Relaxed crystal structures

Ca16Zr15WO48 (P-1), relaxed in PBEsol:
{"group": "P-1", "cell": {"a": 11.09, "b": 11.255, "c": 11.267, "alpha": 89.91, "beta": 60.64, "gamma": 60.54}, "sites": [["Ca", "2i", 0.2153, 0.9015, 0.1508], ["Ca", "2i", 0.2199, 0.4028, 0.651], ["Ca", "2i", 0.2305, 0.151, 0.4024], ["Ca", "2i", 0.231, 0.6514, 0.8996], ["Ca", "2i", 0.2689, 0.3493, 0.0996], ["Ca", "2i", 0.2695, 0.8445, 0.5991], ["Ca", "2i", 0.282, 0.1008, 0.8485], ["Ca", "2i", 0.2854, 0.5968, 0.3532], ["Zr", "1a", 0, 0, 0], ["Zr", "1b", 0, 0, 0.5], ["Zr", "1c", 0, 0.5, 0], ["Zr", "1d", 0.5, 0, 0], ["Zr", "1e", 0.5, 0.5, 0], ["Zr", "1f", 0.5, 0, 0.5], ["Zr", "1g", 0, 0.5, 0.5], ["Zr", "2i", 0.0003, 0.2503, 0.2506], ["Zr", "2i", 0.0006, 0.7493, 0.2502], ["Zr", "2i", 0.4993, 0.25, 0.251], ["Zr", "2i", 0.4989, 0.7498, 0.2497], ["W", "1h", 0.5, 0.5, 0.5], ["O", "2i", 0.0334, 0.1468, 0.8966], ["O", "2i", 0.0349, 0.6464, 0.3968], ["O", "2i", 0.048, 0.8816, 0.8218], ["O", "2i", 0.0523, 0.5699, 0.1291], ["O", "2i", 0.0526, 0.0698, 0.6291], ["O", "2i", 0.0535, 0.3783, 0.3203], ["O", "2i", 0.0735, 0.6055, 0.856], ["O", "2i", 0.0762, 0.1038, 0.3541], ["O", "2i", 0.2479, 0.8198, 0.3801], ["O", "2i", 0.2497, 0.1293, 0.0695], ["O", "2i", 0.2498, 0.3217, 0.8758], ["O", "2i", 0.2498, 0.6254, 0.5777], ["O", "2i", 0.2513, 0.1801, 0.6207], ["O", "2i", 0.251, 0.3716, 0.4307], ["O", "2i", 0.2514, 0.6793, 0.1197], ["O", "2i", 0.2523, 0.8667, 0.9266], ["O", "2i", 0.424, 0.8958, 0.6454], ["O", "2i", 0.4245, 0.3965, 0.1473], ["O", "2i", 0.4482, 0.4305, 0.8702], ["O", "2i", 0.4487, 0.1212, 0.1799], ["O", "2i", 0.4491, 0.927, 0.3715], ["O", "2i", 0.455, 0.6169, 0.6684], ["O", "2i", 0.4658, 0.8533, 0.1041], ["O", "2i", 0.4698, 0.3615, 0.6038]]}

Ca16YZr15O48 (P-1), relaxed in r2SCAN0:
{"group": "P-1", "cell": {"a": 11.147, "b": 11.304, "c": 11.309, "alpha": 61.24, "beta": 60.64, "gamma": 60.6}, "sites": [["Ca", "2i", 0.1315, 0.6483, 0.1026], ["Ca", "2i", 0.1321, 0.1518, 0.5973], ["Ca", "2i", 0.133, 0.5988, 0.6476], ["Ca", "2i", 0.1389, 0.0984, 0.1515], ["Ca", "2i", 0.3655, 0.4022, 0.3497], ["Ca", "2i", 0.3668, 0.85, 0.3983], ["Ca", "2i", 0.3676, 0.3493, 0.9004], ["Ca", "2i", 0.3701, 0.9014, 0.8481], ["Y", "1a", 0, 0, 0], ["Zr", "1b", 0, 0, 0.5], ["Zr", "1c", 0, 0.5, 0], ["Zr", "1d", 0.5, 0, 0], ["Zr", "1e", 0.5, 0.5, 0], ["Zr", "1f", 0.5, 0, 0.5], ["Zr", "1g", 0, 0.5, 0.5], ["Zr", "1h", 0.5, 0.5, 0.5], ["Zr", "2i", 0.2504, 0.251, 0.2495], ["Zr", "2i", 0.2507, 0.25, 0.7484], ["Zr", "2i", 0.2509, 0.7501, 0.2477], ["Zr", "2i", 0.2573, 0.7474, 0.7447], ["O", "2i", 0.0669, 0.8413, 0.8991], ["O", "2i", 0.0717, 0.8969, 0.353], ["O", "2i", 0.0731, 0.355, 0.3945], ["O", "2i", 0.073, 0.397, 0.8534], ["O", "2i", 0.1276, 0.6208, 0.3233], ["O", "2i", 0.1296, 0.3235, 0.1192], ["O", "2i", 0.132, 0.8223, 0.6171], ["O", "2i", 0.1345, 0.1255, 0.8107], ["O", "2i", 0.1774, 0.0743, 0.3696], ["O", "2i", 0.1776, 0.5754, 0.8709], ["O", "2i", 0.1793, 0.3757, 0.5707], ["O", "2i", 0.1916, 0.8617, 0.0704], ["O", "2i", 0.3199, 0.9284, 0.6318], ["O", "2i", 0.3213, 0.428, 0.129], ["O", "2i", 0.3225, 0.1291, 0.9265], ["O", "2i", 0.3223, 0.6294, 0.4275], ["O", "2i", 0.3721, 0.1774, 0.3791], ["O", "2i", 0.3718, 0.3819, 0.6778], ["O", "2i", 0.3722, 0.8802, 0.1775], ["O", "2i", 0.3733, 0.6779, 0.8774], ["O", "2i", 0.4268, 0.1457, 0.1047], ["O", "2i", 0.4307, 0.6016, 0.1471], ["O", "2i", 0.4308, 0.6463, 0.603], ["O", "2i", 0.432, 0.106, 0.6425]]}

Ca16Zr15MoO48 (P-1), relaxed in r2SCAN0:
{"group": "P-1", "cell": {"a": 11.104, "b": 11.257, "c": 11.272, "alpha": 89.93, "beta": 60.57, "gamma": 60.56}, "sites": [["Ca", "2i", 0.2166, 0.9008, 0.1502], ["Ca", "2i", 0.2212, 0.4022, 0.6493], ["Ca", "2i", 0.2311, 0.1502, 0.4016], ["Ca", "2i", 0.2319, 0.6503, 0.8983], ["Ca", "2i", 0.2684, 0.3502, 0.1001], ["Ca", "2i", 0.2694, 0.8442, 0.5995], ["Ca", "2i", 0.2812, 0.1011, 0.8493], ["Ca", "2i", 0.284, 0.5979, 0.3533], ["Zr", "1a", 0, 0, 0], ["Zr", "1b", 0, 0, 0.5], ["Zr", "1c", 0, 0.5, 0], ["Zr", "1d", 0.5, 0, 0], ["Zr", "1e", 0.5, 0.5, 0], ["Zr", "1f", 0.5, 0, 0.5], ["Zr", "1g", 0, 0.5, 0.5], ["Zr", "2i", 0.0004, 0.7495, 0.2501], ["Zr", "2i", 0.0002, 0.7496, 0.7492], ["Zr", "2i", 0.4995, 0.25, 0.2511], ["Zr", "2i", 0.499, 0.7497, 0.2498], ["Mo", "1h", 0.5, 0.5, 0.5], ["O", "2i", 0.0324, 0.1462, 0.8961], ["O", "2i", 0.0338, 0.6458, 0.3961], ["O", "2i", 0.0477, 0.8806, 0.823], ["O", "2i", 0.0512, 0.5714, 0.1286], ["O", "2i", 0.0518, 0.0709, 0.6285], ["O", "2i", 0.0523, 0.3782, 0.3215], ["O", "2i", 0.0718, 0.6058, 0.856], ["O", "2i", 0.0748, 0.1041, 0.3543], ["O", "2i", 0.2473, 0.6281, 0.5761], ["O", "2i", 0.2484, 0.8214, 0.3788], ["O", "2i", 0.2498, 0.1287, 0.0711], ["O", "2i", 0.2498, 0.3229, 0.8761], ["O", "2i", 0.2514, 0.1787, 0.6209], ["O", "2i", 0.2512, 0.3717, 0.4287], ["O", "2i", 0.2514, 0.678, 0.1206], ["O", "2i", 0.2521, 0.8684, 0.9257], ["O", "2i", 0.426, 0.8949, 0.6447], ["O", "2i", 0.4269, 0.3956, 0.1466], ["O", "2i", 0.4486, 0.4289, 0.8715], ["O", "2i", 0.4499, 0.1214, 0.1786], ["O", "2i", 0.4505, 0.9259, 0.3714], ["O", "2i", 0.4534, 0.6185, 0.6695], ["O", "2i", 0.4669, 0.8537, 0.1046], ["O", "2i", 0.4697, 0.3615, 0.6043]]}

Ca16MnZr15O48 (P-1), relaxed in r2SCAN0:
{"group": "P-1", "cell": {"a": 11.07, "b": 11.229, "c": 11.254, "alpha": 61.16, "beta": 60.57, "gamma": 60.5}, "sites": [["Ca", "2i", 0.1136, 0.6615, 0.0975], ["Ca", "2i", 0.1157, 0.0956, 0.1443], ["Ca", "2i", 0.1158, 0.1495, 0.6057], ["Ca", "2i", 0.1168, 0.5988, 0.6511], ["Ca", "2i", 0.3705, 0.9021, 0.8536], ["Ca", "2i", 0.3799, 0.3501, 0.9031], ["Ca", "2i", 0.3806, 0.8505, 0.3984], ["Ca", "2i", 0.3829, 0.3986, 0.3487], ["Mn", "1a", 0, 0, 0], ["Zr", "1b", 0, 0, 0.5], ["Zr", "1c", 0, 0.5, 0], ["Zr", "1d", 0.5, 0, 0], ["Zr", "1e", 0.5, 0.5, 0], ["Zr", "1f", 0.5, 0, 0.5], ["Zr", "1g", 0, 0.5, 0.5], ["Zr", "1h", 0.5, 0.5, 0.5], ["Zr", "2i", 0.2469, 0.7526, 0.7502], ["Zr", "2i", 0.2493, 0.2482, 0.7504], ["Zr", "2i", 0.2501, 0.2486, 0.2502], ["Zr", "2i", 0.2499, 0.7507, 0.247], ["O", "2i", 0.0689, 0.1793, 0.3801], ["O", "2i", 0.0689, 0.6794, 0.8774], ["O", "2i", 0.0706, 0.3792, 0.6783], ["O", "2i", 0.0747, 0.8829, 0.1601], ["O", "2i", 0.1189, 0.1179, 0.9245], ["O", "2i", 0.1201, 0.6326, 0.4255], ["O", "2i", 0.1236, 0.4304, 0.1276], ["O", "2i", 0.1243, 0.9298, 0.6261], ["O", "2i", 0.1585, 0.8688, 0.8959], ["O", "2i", 0.1767, 0.8972, 0.3508], ["O", "2i", 0.178, 0.3927, 0.8559], ["O", "2i", 0.1792, 0.3528, 0.3973], ["O", "2i", 0.3181, 0.1452, 0.1041], ["O", "2i", 0.3211, 0.6031, 0.146], ["O", "2i", 0.3207, 0.6468, 0.6046], ["O", "2i", 0.3218, 0.1057, 0.6438], ["O", "2i", 0.3737, 0.5759, 0.8731], ["O", "2i", 0.377, 0.0698, 0.3722], ["O", "2i", 0.3769, 0.3704, 0.5727], ["O", "2i", 0.3793, 0.8697, 0.0709], ["O", "2i", 0.4275, 0.8224, 0.6265], ["O", "2i", 0.4277, 0.1202, 0.8228], ["O", "2i", 0.4287, 0.6217, 0.3211], ["O", "2i", 0.4316, 0.3197, 0.1204]]}

Ca16Zr15SnO48 (P-1), relaxed in r2SCAN0:
{"group": "P-1", "cell": {"a": 11.107, "b": 11.276, "c": 11.285, "alpha": 61.13, "beta": 60.53, "gamma": 60.52}, "sites": [["Ca", "2i", 0.1179, 0.1002, 0.1504], ["Ca", "2i", 0.1187, 0.1502, 0.5991], ["Ca", "2i", 0.1187, 0.65, 0.1002], ["Ca", "2i", 0.1203, 0.5991, 0.6497], ["Ca", "2i", 0.3823, 0.3498, 0.8992], ["Ca", "2i", 0.3824, 0.401, 0.3507], ["Ca", "2i", 0.3821, 0.9006, 0.8494], ["Ca", "2i", 0.383, 0.8468, 0.4005], ["Zr", "1a", 0, 0, 0], ["Zr", "1b", 0, 0, 0.5], ["Zr", "1c", 0, 0.5, 0], ["Zr", "1d", 0.5, 0, 0], ["Zr", "1e", 0.5, 0.5, 0], ["Zr", "1f", 0.5, 0, 0.5], ["Zr", "1g", 0, 0.5, 0.5], ["Zr", "2i", 0.25, 0.2501, 0.2501], ["Zr", "2i", 0.2502, 0.2505, 0.7499], ["Zr", "2i", 0.25, 0.7499, 0.2508], ["Zr", "2i", 0.2507, 0.7494, 0.75], ["Sn", "1h", 0.5, 0.5, 0.5], ["O", "2i", 0.0702, 0.1785, 0.379], ["O", "2i", 0.0711, 0.3789, 0.6777], ["O", "2i", 0.0713, 0.6777, 0.8776], ["O", "2i", 0.0712, 0.8785, 0.178], ["O", "2i", 0.1225, 0.4283, 0.1287], ["O", "2i", 0.1221, 0.6291, 0.4281], ["O", "2i", 0.1228, 0.1289, 0.9276], ["O", "2i", 0.1237, 0.9267, 0.6282], ["O", "2i", 0.1782, 0.3951, 0.8551], ["O", "2i", 0.1783, 0.8543, 0.8954], ["O", "2i", 0.1781, 0.8962, 0.3541], ["O", "2i", 0.179, 0.3546, 0.3956], ["O", "2i", 0.322, 0.1056, 0.6448], ["O", "2i", 0.3216, 0.1458, 0.1042], ["O", "2i", 0.3224, 0.6042, 0.1463], ["O", "2i", 0.3258, 0.6425, 0.6046], ["O", "2i", 0.377, 0.0712, 0.3718], ["O", "2i", 0.3768, 0.5717, 0.8722], ["O", "2i", 0.3778, 0.3737, 0.5729], ["O", "2i", 0.3783, 0.8701, 0.0728], ["O", "2i", 0.4283, 0.6211, 0.3259], ["O", "2i", 0.4289, 0.1208, 0.8224], ["O", "2i", 0.4294, 0.3219, 0.1213], ["O", "2i", 0.4294, 0.822, 0.6225]]}
